Relaxed surfaces of Li4RhIn (P21/m)

Miller indices refer to the conventional cell with roughly a = 5.5 Å, b = 4.4 Å, c = 8.1 Å, beta = 109.0°. A slab's termination, or an adsorbate's site, needn't be the most stable one. Unless it was free, the lattice is the bulk crystal's, which may come from another functional.

A (001) slab (2 In, 8 Li and 2 Rh atoms), relaxed in RPBE with the first 7 atoms held:
12
Lattice="4.5177 0 0 0 5.4853 0 0 0 22.0279" pbc="T T F"
Li 3.388 3.814 5.993
Li 1.129 0.184 7.049
Li 1.129 3.092 7.422
In 3.388 1.473 8.506
Rh 3.388 4.206 8.474
Li 1.129 5.313 9.636
Li 1.129 2.863 9.804
Li 3.388 5.44 11.093
Li 3.388 2.974 11.193
Rh 1.129 4.199 12.144
In 1.129 1.446 12.511
Li 3.388 4.311 13.592

A (001) slab (2 In, 8 Li and 2 Rh atoms), relaxed in RPBE with the first 7 atoms held:
12
Lattice="4.5177 0 0 0 5.4853 0 0 0 22.0279" pbc="T T F"
Li 3.388 4.357 5.97
In 1.129 1.425 7.043
Rh 1.129 4.18 7.407
Li 3.388 2.952 8.35
Li 3.388 5.403 8.518
Li 1.129 2.863 9.724
Li 1.129 5.313 9.892
In 3.388 1.445 11.223
Rh 3.388 4.188 11.16
Li 1.129 3.059 12.142
Li 1.129 0.113 12.546
Li 3.388 3.724 13.62

A (001) slab with H added as an adsorbate (1 H, 4 In, 16 Li and 4 Rh atoms), relaxed in RPBE with the first 14 atoms held:
25
Lattice="4.5177 5.4853 0 -4.5177 5.4853 0 0 0 22.0279" pbc="T T F"
Li -1.129 4.357 5.97
Li 3.388 4.357 5.97
In 1.129 1.425 7.043
In 1.129 6.91 7.043
Rh -3.388 4.18 7.407
Rh 1.129 4.18 7.407
Li -1.129 2.952 8.35
Li -1.129 8.437 8.35
Li -1.129 5.403 8.518
Li 3.388 5.403 8.518
Li 1.129 2.863 9.724
Li 1.129 8.348 9.724
Li -3.388 5.313 9.892
Li 1.129 5.313 9.892
Rh -1.046 4.154 11.049
Rh 3.305 4.155 11.05
In -1.129 1.412 11.189
In -1.13 6.899 11.185
Li 1.133 2.958 12.243
Li 1.126 8.506 12.213
Li 1.127 5.482 12.42
Li -3.384 5.476 12.487
Li -1.445 4 13.554
Li -0.813 9.497 13.554
H 1.13 9.588 13.8

A (001) slab with H added as an adsorbate (1 H, 4 In, 16 Li and 4 Rh atoms), relaxed in RPBE with the first 14 atoms held:
25
Lattice="4.5177 5.4853 0 -4.5177 5.4853 0 0 0 22.0279" pbc="T T F"
Li -1.129 3.814 5.993
Li -1.129 9.3 5.993
Li -3.388 5.669 7.049
Li 1.129 5.669 7.049
Li 1.129 3.092 7.422
Li 1.129 8.577 7.422
In -1.129 1.473 8.506
Rh -1.129 4.206 8.474
Rh 3.388 4.206 8.474
In -1.129 6.959 8.506
Li -3.388 5.313 9.636
Li 1.129 5.313 9.636
Li 1.129 2.863 9.804
Li 1.129 8.348 9.804
Li -1.129 5.464 11.126
Li 3.387 5.464 11.126
Li -1.122 3.005 11.197
Li -1.137 8.49 11.197
Rh -3.388 4.208 12.153
Rh 1.129 4.212 12.321
In 1.129 1.447 12.507
In 1.129 6.953 12.505
Li -1.076 4.283 13.677
Li 3.335 4.283 13.677
H 1.129 4.179 13.963

A (001) slab with OH added as an adsorbate (1 H, 4 In, 16 Li, 1 O and 4 Rh atoms), relaxed in RPBE with the first 14 atoms held:
26
Lattice="4.5177 5.4853 0 -4.5177 5.4853 0 0 0 22.0279" pbc="T T F"
Li -1.129 4.357 5.97
Li 3.388 4.357 5.97
In 1.129 1.425 7.043
In 1.129 6.91 7.043
Rh -3.388 4.18 7.407
Rh 1.129 4.18 7.407
Li -1.129 2.952 8.35
Li -1.129 8.437 8.35
Li -1.129 5.403 8.518
Li 3.388 5.403 8.518
Li 1.129 2.863 9.724
Li 1.129 8.348 9.724
Li -3.388 5.313 9.892
Li 1.129 5.313 9.892
Rh -1.205 4.151 11.026
Rh -1.053 9.637 11.025
In -1.131 1.412 11.171
In -1.128 6.897 11.171
Li 1.129 8.458 12.23
Li 1.13 2.983 12.297
Li -3.388 5.47 12.406
Li 1.129 5.518 12.574
Li -0.812 4.033 13.513
Li 3.072 4.033 13.514
O 1.129 4.116 13.925
H 1.131 4.08 14.894

A (001) slab (4 In, 16 Li and 4 Rh atoms), relaxed in RPBE with the first 14 atoms held:
24
Lattice="4.5177 5.4853 0 -4.5177 5.4853 0 0 0 22.0279" pbc="T T F"
Li -1.129 4.357 5.97
Li 3.388 4.357 5.97
In 1.129 1.425 7.043
In 1.129 6.91 7.043
Rh -3.388 4.18 7.407
Rh 1.129 4.18 7.407
Li -1.129 2.952 8.35
Li -1.129 8.437 8.35
Li -1.129 5.403 8.518
Li 3.388 5.403 8.518
Li 1.129 2.863 9.724
Li 1.129 8.348 9.724
Li -3.388 5.313 9.892
Li 1.129 5.313 9.892
In -1.128 1.444 11.222
Rh -1.128 4.187 11.162
Rh 3.387 4.187 11.162
In -1.131 6.929 11.221
Li 1.129 8.533 12.143
Li 1.13 3.052 12.151
Li -3.388 5.587 12.529
Li 1.129 5.588 12.532
Li -1.13 3.766 13.624
Li -1.128 9.252 13.624

A (011) slab (6 In, 24 Li and 6 Rh atoms), relaxed in r2SCAN:
36
Lattice="5.3786 0 0 -2.6524 8.9383 0 0 0 24.7243" pbc="T T F"
Li 1.402 1.358 6.966
Li 4.068 3.17 6.965
Li -0.042 6.694 7.174
Li 2.878 6.717 7.377
In 4.072 0.016 8.276
In 1.456 4.473 8.345
Rh -1.239 4.776 8.687
Rh -1.27 8.698 8.681
Li -0.015 2.329 9.51
Li 2.755 2.142 9.641
Li 0.272 6.709 9.778
Li 3.173 6.776 10.026
Li 5.015 0.179 11.045
Li 2.72 4.419 11.007
Li -0.228 4.495 11.112
Li -0.358 8.82 11.122
In 1.254 2.282 12.258
Rh 3.94 2.289 12.26
Rh -1.214 6.65 12.464
In 1.472 6.656 12.466
Li 3.084 0.119 13.602
Li 2.954 4.444 13.612
Li 0.006 4.519 13.718
Li -2.289 8.759 13.679
Li -0.447 2.162 14.698
Li 2.454 2.23 14.947
Li -0.029 6.796 15.083
Li 2.741 6.61 15.215
Rh 3.996 0.24 16.043
Rh 3.965 4.162 16.037
In 1.27 4.466 16.38
In -1.346 8.922 16.448
Li -0.152 2.221 17.347
Li 2.768 2.245 17.55
Li -1.342 5.768 17.76
Li 1.324 7.58 17.758

A (011) slab with O added as an adsorbate (12 In, 48 Li, 1 O and 12 Rh atoms), relaxed in r2SCAN with the first 40 atoms held:
73
Lattice="2.7263 8.9383 0 -10.7573 0 0 0 0 24.7243" pbc="T T F"
Li -9.355 1.358 5.716
Li -3.977 1.358 5.716
Li -6.689 3.17 5.715
Li -1.311 3.17 5.715
Li -5.42 6.694 5.924
Li -0.042 6.694 5.924
Li -7.879 6.717 6.127
Li -2.501 6.717 6.127
In -6.685 0.016 7.026
In -1.306 0.016 7.026
In -9.301 4.473 7.095
In -3.923 4.473 7.095
Rh -6.617 4.776 7.437
Rh -1.239 4.776 7.437
Rh -6.648 8.698 7.431
Rh -1.27 8.698 7.431
Li -5.394 2.329 8.26
Li -0.015 2.329 8.26
Li -8.002 2.142 8.391
Li -2.623 2.142 8.391
Li -5.106 6.709 8.528
Li 0.272 6.709 8.528
Li -7.584 6.776 8.776
Li -2.205 6.776 8.776
Li -5.742 0.179 9.795
Li -0.364 0.179 9.795
Li -8.037 4.419 9.757
Li -2.658 4.419 9.757
Li -5.606 4.495 9.862
Li -0.228 4.495 9.862
Li -5.737 8.82 9.872
Li -0.358 8.82 9.872
In -9.503 2.282 11.008
Rh -6.817 2.289 11.01
In -4.125 2.282 11.008
Rh -1.438 2.289 11.01
Rh -6.592 6.65 11.214
Rh -1.214 6.65 11.214
In -3.906 6.656 11.216
In 1.472 6.656 11.216
Li -2.352 0.031 12.389
Li -7.707 0.119 12.374
Li -7.799 4.533 12.377
Li -5.397 4.487 12.406
Li 0.018 4.46 12.413
Li -7.705 8.764 12.387
Li -2.418 4.646 12.502
Li -2.362 8.65 12.5
Li -5.729 2.192 13.446
Li -0.316 2.15 13.507
Li -8.186 2.308 13.623
Li -2.729 2.257 13.553
Li -5.623 6.712 13.712
Li -0.434 6.615 13.826
Li -8.222 6.733 14.076
Rh -1.375 0.252 14.809
Rh -6.778 0.44 14.837
Rh -6.807 4.186 14.783
Li -3.118 6.818 14.842
Rh -1.359 4.087 14.864
In -4.081 4.282 14.984
In -9.433 0.087 15.117
In -4.073 0.138 15.098
In 1.275 4.44 15.111
Li -2.568 2.159 16.248
Li -0.127 2.215 16.226
Li -5.544 2.262 16.201
Li -8 2.319 16.309
O -3.942 6.168 16.424
Li 0.973 7.388 16.408
Li -5.744 5.822 16.484
Li -4.049 7.928 16.81
Li -2.37 5.375 16.855

A (011) slab with O added as an adsorbate (12 In, 48 Li, 1 O and 12 Rh atoms), relaxed in r2SCAN with the first 40 atoms held:
73
Lattice="2.7263 8.9383 0 -10.7573 0 0 0 0 24.7243" pbc="T T F"
Li -9.355 1.358 5.716
Li -3.977 1.358 5.716
Li -6.689 3.17 5.715
Li -1.311 3.17 5.715
Li -5.42 6.694 5.924
Li -0.042 6.694 5.924
Li -7.879 6.717 6.127
Li -2.501 6.717 6.127
In -6.685 0.016 7.026
In -1.306 0.016 7.026
In -9.301 4.473 7.095
In -3.923 4.473 7.095
Rh -6.617 4.776 7.437
Rh -1.239 4.776 7.437
Rh -6.648 8.698 7.431
Rh -1.27 8.698 7.431
Li -5.394 2.329 8.26
Li -0.015 2.329 8.26
Li -8.002 2.142 8.391
Li -2.623 2.142 8.391
Li -5.106 6.709 8.528
Li 0.272 6.709 8.528
Li -7.584 6.776 8.776
Li -2.205 6.776 8.776
Li -5.742 0.179 9.795
Li -0.364 0.179 9.795
Li -8.037 4.419 9.757
Li -2.658 4.419 9.757
Li -5.606 4.495 9.862
Li -0.228 4.495 9.862
Li -5.737 8.82 9.872
Li -0.358 8.82 9.872
In -9.503 2.282 11.008
Rh -6.817 2.289 11.01
In -4.125 2.282 11.008
Rh -1.438 2.289 11.01
Rh -6.592 6.65 11.214
Rh -1.214 6.65 11.214
In -3.906 6.656 11.216
In 1.472 6.656 11.216
Li -2.307 0.13 12.315
Li -2.461 4.347 12.306
Li -7.7 0.286 12.436
Li -5.51 4.384 12.387
Li -2.319 8.777 12.36
Li -7.721 8.87 12.373
Li -7.943 4.288 12.466
Li -0.073 4.546 12.471
Li -2.616 2.249 13.63
Li -2.473 6.441 13.624
Li -5.421 6.648 13.588
Li -5.71 2.097 13.728
Li -0.152 2.265 13.656
Li -7.995 6.758 13.843
Li -0.011 6.854 13.8
Li -8.012 2.269 14.634
Rh -3.795 8.334 14.617
Rh -1.233 0.235 14.724
Rh -6.762 4.63 14.72
Rh -1.402 4.325 14.943
In -4.095 4.357 15.001
In -3.946 0.041 15.059
In 1.265 4.689 15.063
In -6.535 8.835 15.072
Li -2.605 6.624 16.128
Li -2.275 2.209 16.219
Li -5.79 6.332 16.273
O -8.446 1.764 16.368
Li 0.54 2.078 16.425
Li 1.554 7.407 16.37
Li -7.05 0.663 16.641
Li -7.664 3.359 16.787
Li -0.646 4.793 17.189

A (011) slab with O added as an adsorbate (12 In, 48 Li, 1 O and 12 Rh atoms), relaxed in r2SCAN with the first 40 atoms held:
73
Lattice="2.7263 8.9383 0 -10.7573 0 0 0 0 24.7243" pbc="T T F"
Li -9.355 1.358 5.716
Li -3.977 1.358 5.716
Li -6.689 3.17 5.715
Li -1.311 3.17 5.715
Li -5.42 6.694 5.924
Li -0.042 6.694 5.924
Li -7.879 6.717 6.127
Li -2.501 6.717 6.127
In -6.685 0.016 7.026
In -1.306 0.016 7.026
In -9.301 4.473 7.095
In -3.923 4.473 7.095
Rh -6.617 4.776 7.437
Rh -1.239 4.776 7.437
Rh -6.648 8.698 7.431
Rh -1.27 8.698 7.431
Li -5.394 2.329 8.26
Li -0.015 2.329 8.26
Li -8.002 2.142 8.391
Li -2.623 2.142 8.391
Li -5.106 6.709 8.528
Li 0.272 6.709 8.528
Li -7.584 6.776 8.776
Li -2.205 6.776 8.776
Li -5.742 0.179 9.795
Li -0.364 0.179 9.795
Li -8.037 4.419 9.757
Li -2.658 4.419 9.757
Li -5.606 4.495 9.862
Li -0.228 4.495 9.862
Li -5.737 8.82 9.872
Li -0.358 8.82 9.872
In -9.503 2.282 11.008
Rh -6.817 2.289 11.01
In -4.125 2.282 11.008
Rh -1.438 2.289 11.01
Rh -6.592 6.65 11.214
Rh -1.214 6.65 11.214
In -3.906 6.656 11.216
In 1.472 6.656 11.216
Li -2.402 0.065 12.333
Li -2.467 4.431 12.315
Li -5.508 4.488 12.411
Li -0.07 4.5 12.449
Li -2.404 8.804 12.409
Li -7.804 8.886 12.369
Li -7.757 0.412 12.582
Li -7.925 4.117 12.591
Li -5.778 2.182 13.599
Li -2.427 2.243 13.564
Li -5.351 6.759 13.61
Li -7.926 6.664 13.721
Li -2.547 6.579 13.758
Li 0.113 2.227 13.903
Li 0.017 6.811 13.868
Rh -1.233 0.078 14.673
Rh -1.294 4.413 14.731
Rh -6.642 4.736 14.892
Rh -3.827 8.56 14.889
In -3.969 4.344 14.97
In -3.927 0.167 15.115
In 1.35 4.589 15.126
In -6.59 8.821 15.094
Li -7.643 2.232 15.324
Li -1.713 2.252 16.124
Li -1.953 6.358 16.295
Li -5.308 6.536 16.271
Li 1.995 7.225 16.335
Li -5.609 2.46 16.59
Li -7.049 0.48 17.181
Li -9.173 2.065 17.247
O -7.367 2.252 17.217
Li -7.393 4.052 17.223

A (011) slab (12 In, 48 Li and 12 Rh atoms), relaxed in r2SCAN with the first 40 atoms held:
72
Lattice="2.7263 8.9383 0 -10.7573 0 0 0 0 24.7243" pbc="T T F"
Li -9.355 1.358 5.716
Li -3.977 1.358 5.716
Li -6.689 3.17 5.715
Li -1.311 3.17 5.715
Li -5.42 6.694 5.924
Li -0.042 6.694 5.924
Li -7.879 6.717 6.127
Li -2.501 6.717 6.127
In -6.685 0.016 7.026
In -1.306 0.016 7.026
In -9.301 4.473 7.095
In -3.923 4.473 7.095
Rh -6.617 4.776 7.437
Rh -1.239 4.776 7.437
Rh -6.648 8.698 7.431
Rh -1.27 8.698 7.431
Li -5.394 2.329 8.26
Li -0.015 2.329 8.26
Li -8.002 2.142 8.391
Li -2.623 2.142 8.391
Li -5.106 6.709 8.528
Li 0.272 6.709 8.528
Li -7.584 6.776 8.776
Li -2.205 6.776 8.776
Li -5.742 0.179 9.795
Li -0.364 0.179 9.795
Li -8.037 4.419 9.757
Li -2.658 4.419 9.757
Li -5.606 4.495 9.862
Li -0.228 4.495 9.862
Li -5.737 8.82 9.872
Li -0.358 8.82 9.872
In -9.503 2.282 11.008
Rh -6.817 2.289 11.01
In -4.125 2.282 11.008
Rh -1.438 2.289 11.01
Rh -6.592 6.65 11.214
Rh -1.214 6.65 11.214
In -3.906 6.656 11.216
In 1.472 6.656 11.216
Li -7.67 0.124 12.348
Li -2.291 0.125 12.349
Li -7.798 4.441 12.364
Li -2.419 4.44 12.364
Li -7.664 8.759 12.434
Li -2.285 8.758 12.436
Li -5.366 4.52 12.476
Li 0.012 4.519 12.475
Li -5.855 2.163 13.443
Li -0.478 2.162 13.444
Li -8.337 2.23 13.711
Li -2.961 2.229 13.712
Li -5.427 6.805 13.834
Li -0.05 6.804 13.83
Li -8.036 6.605 13.976
Li -2.658 6.604 13.978
Rh -1.411 0.249 14.802
Rh -6.791 0.251 14.8
Rh -6.815 4.149 14.798
Rh -1.437 4.145 14.798
In -4.131 4.468 15.16
In 1.246 4.47 15.157
In -6.752 8.919 15.223
In -1.373 8.916 15.225
Li -5.557 2.216 16.117
Li -0.176 2.218 16.117
Li -8.018 2.246 16.333
Li -2.639 2.241 16.336
Li -6.742 5.745 16.538
Li -1.367 5.745 16.534
Li -4.078 7.609 16.538
Li 1.296 7.598 16.534

A (011) slab with O2H added as an adsorbate (1 H, 12 In, 48 Li, 2 O and 12 Rh atoms), relaxed in r2SCAN with the first 40 atoms held:
75
Lattice="2.7263 8.9383 0 -10.7573 0 0 0 0 24.7243" pbc="T T F"
Li -9.355 1.358 5.716
Li -3.977 1.358 5.716
Li -6.689 3.17 5.715
Li -1.311 3.17 5.715
Li -5.42 6.694 5.924
Li -0.042 6.694 5.924
Li -7.879 6.717 6.127
Li -2.501 6.717 6.127
In -6.685 0.016 7.026
In -1.306 0.016 7.026
In -9.301 4.473 7.095
In -3.923 4.473 7.095
Rh -6.617 4.776 7.437
Rh -1.239 4.776 7.437
Rh -6.648 8.698 7.431
Rh -1.27 8.698 7.431
Li -5.394 2.329 8.26
Li -0.015 2.329 8.26
Li -8.002 2.142 8.391
Li -2.623 2.142 8.391
Li -5.106 6.709 8.528
Li 0.272 6.709 8.528
Li -7.584 6.776 8.776
Li -2.205 6.776 8.776
Li -5.742 0.179 9.795
Li -0.364 0.179 9.795
Li -8.037 4.419 9.757
Li -2.658 4.419 9.757
Li -5.606 4.495 9.862
Li -0.228 4.495 9.862
Li -5.737 8.82 9.872
Li -0.358 8.82 9.872
In -9.503 2.282 11.008
Rh -6.817 2.289 11.01
In -4.125 2.282 11.008
Rh -1.438 2.289 11.01
Rh -6.592 6.65 11.214
Rh -1.214 6.65 11.214
In -3.906 6.656 11.216
In 1.472 6.656 11.216
Li -7.731 0.072 12.331
Li -2.384 0.039 12.411
Li -7.791 4.544 12.384
Li -5.399 4.499 12.428
Li -2.482 4.468 12.351
Li -0.108 4.576 12.417
Li -7.74 8.719 12.437
Li -2.373 8.779 12.387
Li -0.302 2.21 13.45
Li -5.612 2.204 13.52
Li -7.998 2.251 13.514
Li -2.691 2.292 13.628
Li -5.452 6.749 13.794
Li -2.499 6.631 13.959
Li 0.161 6.75 14.274
Li -8.083 6.65 14.407
Rh -6.702 0.239 14.755
Rh -1.329 0.387 14.813
Rh -6.684 4.136 14.826
In -9.415 4.193 14.829
Rh -1.397 4.18 14.808
In -9.378 0.132 15.038
In -4.031 0.155 15.073
In -4.049 4.465 15.062
O 1.343 6.255 15.586
Li -7.917 2.198 16.207
Li -0.128 2.233 16.159
Li -5.476 2.271 16.199
Li -2.574 2.321 16.266
Li -4.115 7.371 16.364
Li 1.313 7.744 16.799
Li 0.016 5.687 16.867
Li -8.238 5.633 16.972
O 1.245 6.4 18.128
H 1.206 6.461 19.08

A (001) slab with Li6 beyond the crystal's formula (8 In, 38 Li and 8 Rh atoms), relaxed in r2SCAN:
54
Lattice="6.9741 0 0 1.3224 6.8475 0 0 0 31.3394" pbc="T T F"
Li 6.266 0.851 7.262
Li 5.366 5.87 7.288
Li 2.022 3.104 7.367
Li 4.846 2.87 8.492
Li 2.326 5.923 8.493
Li 3.097 1.094 8.824
Li 7.223 4.544 8.818
Rh 5.327 0.078 9.54
In 0.433 1.794 9.655
Rh 2.506 3.507 9.828
In 4.597 5.233 9.917
Li 4.724 2.436 11.031
Li 1.877 5.889 11.031
Li 2.802 0.924 11.272
Li 7.003 4.288 11.265
Li 6.274 0.86 12.268
Li 3.418 4.261 12.351
Li 5.722 6.161 12.547
Li 1.555 2.722 12.551
Rh 3.776 1.686 13.682
In 5.839 3.384 13.68
Rh 7.932 5.099 13.681
In 3.016 6.803 13.692
Li 5.979 0.611 14.871
Li 3.152 4.047 14.919
Li 1.136 2.377 15.142
Li 5.284 5.8 15.142
Li 3.07 1.095 16.197
Li 7.217 4.518 16.198
Li 5.202 2.847 16.42
Li 2.374 6.284 16.469
In 5.337 0.092 17.647
Rh 0.421 1.795 17.659
In 2.514 3.51 17.659
Rh 4.577 5.209 17.658
Li 2.631 0.733 18.792
Li 6.798 4.172 18.789
Li 4.935 2.634 18.988
Li 2.079 6.034 19.071
Li 1.351 2.607 20.075
Li 5.552 5.97 20.068
Li 6.476 1.006 20.308
Li 3.629 4.459 20.309
In 3.756 1.662 21.422
Rh 5.847 3.388 21.512
In 7.92 5.1 21.685
Rh 3.026 6.817 21.8
Li 1.13 2.351 22.522
Li 5.257 5.801 22.516
Li 6.028 0.971 22.847
Li 3.508 4.024 22.847
Li 6.331 3.79 23.973
Li 2.988 1.024 24.051
Li 2.088 6.044 24.078

A (001) slab with Li6 beyond the crystal's formula (8 In, 38 Li and 8 Rh atoms), relaxed in r2SCAN:
54
Lattice="6.9741 0 0 1.3224 6.8475 0 0 0 31.3394" pbc="T T F"
Li 1.662 2.954 7.27
Li 5.957 6.216 7.27
Li 5.994 1.694 7.728
Li 4.203 3.863 7.715
Li 2.159 6.106 8.335
Li 3.35 1.329 8.799
Li 7.131 4.45 8.859
Rh 5.519 0.098 9.672
Rh 2.554 3.692 9.667
In 0.7 1.785 9.845
In 4.617 5.486 9.837
Li 5.012 2.701 10.441
Li 2.067 6.024 11.021
Li 3.166 1.181 11.338
Li 7.18 4.475 11.312
Li 6.143 0.906 12.23
Li 3.466 4.149 12.23
Li 1.519 2.697 12.624
Li 5.67 6.112 12.591
In 5.842 3.381 13.668
Rh 7.927 5.109 13.689
In 3.013 6.806 13.651
Rh 3.785 1.681 13.766
Li 5.992 0.613 14.878
Li 3.159 4.062 14.885
Li 5.287 5.816 15.134
Li 1.141 2.367 15.173
Li 3.066 1.078 16.205
Li 7.212 4.527 16.166
Li 5.195 2.833 16.455
Li 2.361 6.281 16.462
Rh 0.426 1.786 17.65
Rh 4.569 5.214 17.573
In 5.341 0.089 17.688
In 2.512 3.513 17.672
Li 2.684 0.782 18.748
Li 6.834 4.198 18.716
Li 4.887 2.745 19.109
Li 2.211 5.988 19.109
Li 1.173 2.419 20.027
Li 5.187 5.713 20.001
Li 6.286 0.87 20.318
Li 3.342 4.193 20.898
In 3.736 1.408 21.502
In 7.653 5.109 21.495
Rh 5.8 3.203 21.672
Rh 2.834 6.796 21.667
Li 1.222 2.444 22.48
Li 5.003 5.566 22.541
Li 6.194 0.789 23.004
Li 4.151 3.032 23.624
Li 2.36 5.201 23.611
Li 2.397 0.679 24.069
Li 6.691 3.94 24.07

A (001) slab with Li14Rh2 beyond the crystal's formula (6 In, 38 Li and 8 Rh atoms), relaxed in r2SCAN:
52
Lattice="6.9741 0 0 1.3224 6.8475 0 0 0 31.3394" pbc="T T F"
Li 1.789 2.919 7.295
Li 5.754 0.429 7.504
Li 4.719 3.25 8.26
Li 2.673 5.729 8.263
Li 3.272 1.074 8.805
Li 7.237 4.72 8.808
In 0.404 1.774 9.557
Rh 2.468 3.473 9.691
Rh 5.339 0.091 9.932
Li 4.668 5.289 10.05
Li 4.786 2.497 10.907
Li 1.949 5.941 10.907
Li 2.884 1.014 11.27
Li 7.11 4.358 11.273
Li 6.255 0.842 12.307
Li 3.335 4.195 12.314
Li 1.488 2.667 12.576
Li 5.719 6.159 12.6
In 5.813 3.393 13.649
Rh 3.761 1.684 13.663
Rh 7.924 5.083 13.684
In 3.018 6.776 13.662
Li 5.962 0.61 14.9
Li 3.132 4.019 14.911
Li 1.106 2.364 15.148
Li 5.262 5.77 15.188
Li 3.091 1.124 16.151
Li 7.248 4.531 16.192
Li 5.221 2.875 16.429
Li 2.391 6.284 16.44
In 5.335 0.119 17.677
Rh 0.429 1.811 17.656
In 2.54 3.502 17.691
Rh 4.593 5.211 17.676
Li 2.635 0.736 18.739
Li 6.865 4.228 18.764
Li 5.019 2.7 19.025
Li 2.099 6.052 19.033
Li 1.243 2.537 20.067
Li 5.469 5.88 20.07
Li 6.404 0.954 20.432
Li 3.567 4.398 20.432
Li 3.685 1.606 21.289
Rh 3.014 6.804 21.408
Rh 5.886 3.421 21.648
In 7.949 5.121 21.783
Li 1.116 2.174 22.532
Li 5.082 5.82 22.535
Li 5.681 1.166 23.076
Li 3.634 3.645 23.08
Li 2.599 6.465 23.836
Li 6.564 3.976 24.044

A (001) slab with Li2 beyond the crystal's formula (8 In, 34 Li and 8 Rh atoms), relaxed in r2SCAN:
50
Lattice="4.4393 0 0 0 10.7573 0 0 0 31.3394" pbc="T T F"
Li 3.329 4.336 7.396
Li 3.329 8.298 7.692
Li 1.11 5.761 8.51
Li 1.11 2.942 8.689
Li 1.11 10.031 8.712
In 3.329 1.249 9.712
Rh 3.329 3.941 9.81
In 3.329 6.626 9.9
Rh 3.329 9.345 9.977
Li 1.11 8.08 10.885
Li 1.11 5.008 11.084
Li 1.11 2.622 11.182
Li 1.11 10.499 11.181
Li 3.329 5.219 12.393
Li 3.329 10.637 12.39
Li 3.329 2.827 12.507
Li 3.329 8.204 12.47
In 1.11 6.621 13.627
Rh 1.11 9.312 13.638
In 1.11 1.247 13.696
Rh 1.11 3.936 13.71
Li 3.329 4.98 14.934
Li 3.329 10.354 14.919
Li 3.329 7.756 15.091
Li 3.329 2.363 15.17
Li 1.11 3.076 16.249
Li 1.11 8.468 16.17
Li 1.11 0.477 16.42
Li 1.11 5.852 16.406
Rh 3.329 6.896 17.629
In 3.329 9.584 17.643
Rh 3.329 1.519 17.702
In 3.329 4.21 17.712
Li 1.11 8.004 18.832
Li 1.11 0.194 18.949
Li 1.11 2.627 18.87
Li 1.11 5.612 18.946
Li 3.329 0.332 20.159
Li 3.329 8.209 20.157
Li 3.329 5.824 20.256
Li 3.329 2.751 20.455
Rh 1.11 1.487 21.362
In 1.11 4.205 21.44
Rh 1.11 6.89 21.529
In 1.11 9.582 21.627
Li 3.329 0.8 22.628
Li 3.329 7.889 22.65
Li 3.329 5.07 22.829
Li 1.11 2.533 23.647
Li 1.11 6.496 23.943

A (001) slab with Li2 beyond the crystal's formula (8 In, 34 Li and 8 Rh atoms), relaxed in r2SCAN:
50
Lattice="5.3786 0 0 0 8.8787 0 0 0 30.9016" pbc="T T F"
Li 4.772 0.714 7.297
Li 4.771 5.936 7.297
Li 2.66 3.325 8.054
Li 2.606 7.765 8.297
Li 5.113 3.325 8.543
In 1.265 1.179 9.479
Rh 3.914 1.239 9.537
Rh 3.914 5.412 9.537
In 1.264 5.472 9.478
Li 5.03 7.765 9.654
Li 2.659 3.323 10.783
Li 2.788 7.771 10.976
Li 5.046 3.327 11.079
Li 5.122 0.726 11.903
Li 5.12 5.928 11.904
Li 2.735 1.185 12.286
Li 2.728 5.471 12.268
In 1.103 3.327 13.459
Rh 3.786 3.334 13.473
In 1.16 7.769 13.508
Rh 3.826 7.763 13.511
Li 4.905 1.125 14.583
Li 4.932 5.532 14.583
Li 2.335 1.119 14.921
Li 2.358 5.539 14.896
Li 3.117 3.32 15.981
Li 3.095 7.779 16.005
Li 0.547 3.314 16.318
Li 0.521 7.786 16.319
Rh 1.667 1.105 17.429
In 4.35 1.112 17.442
In 4.293 5.549 17.394
Rh 1.627 5.555 17.39
Li 2.718 3.254 18.615
Li 2.724 7.847 18.634
Li 0.33 3.714 18.999
Li 0.333 7.39 18.998
Li 0.406 1.113 19.822
Li 2.664 5.547 19.926
Li 2.794 1.116 20.119
Li 0.422 5.553 21.247
Rh 1.538 3.2 21.365
In 4.188 3.26 21.422
In 4.189 7.846 21.423
Rh 1.538 7.906 21.365
Li 0.339 1.114 22.358
Li 2.847 5.553 22.604
Li 2.793 1.114 22.847
Li 0.68 3.725 23.604
Li 0.681 7.382 23.605
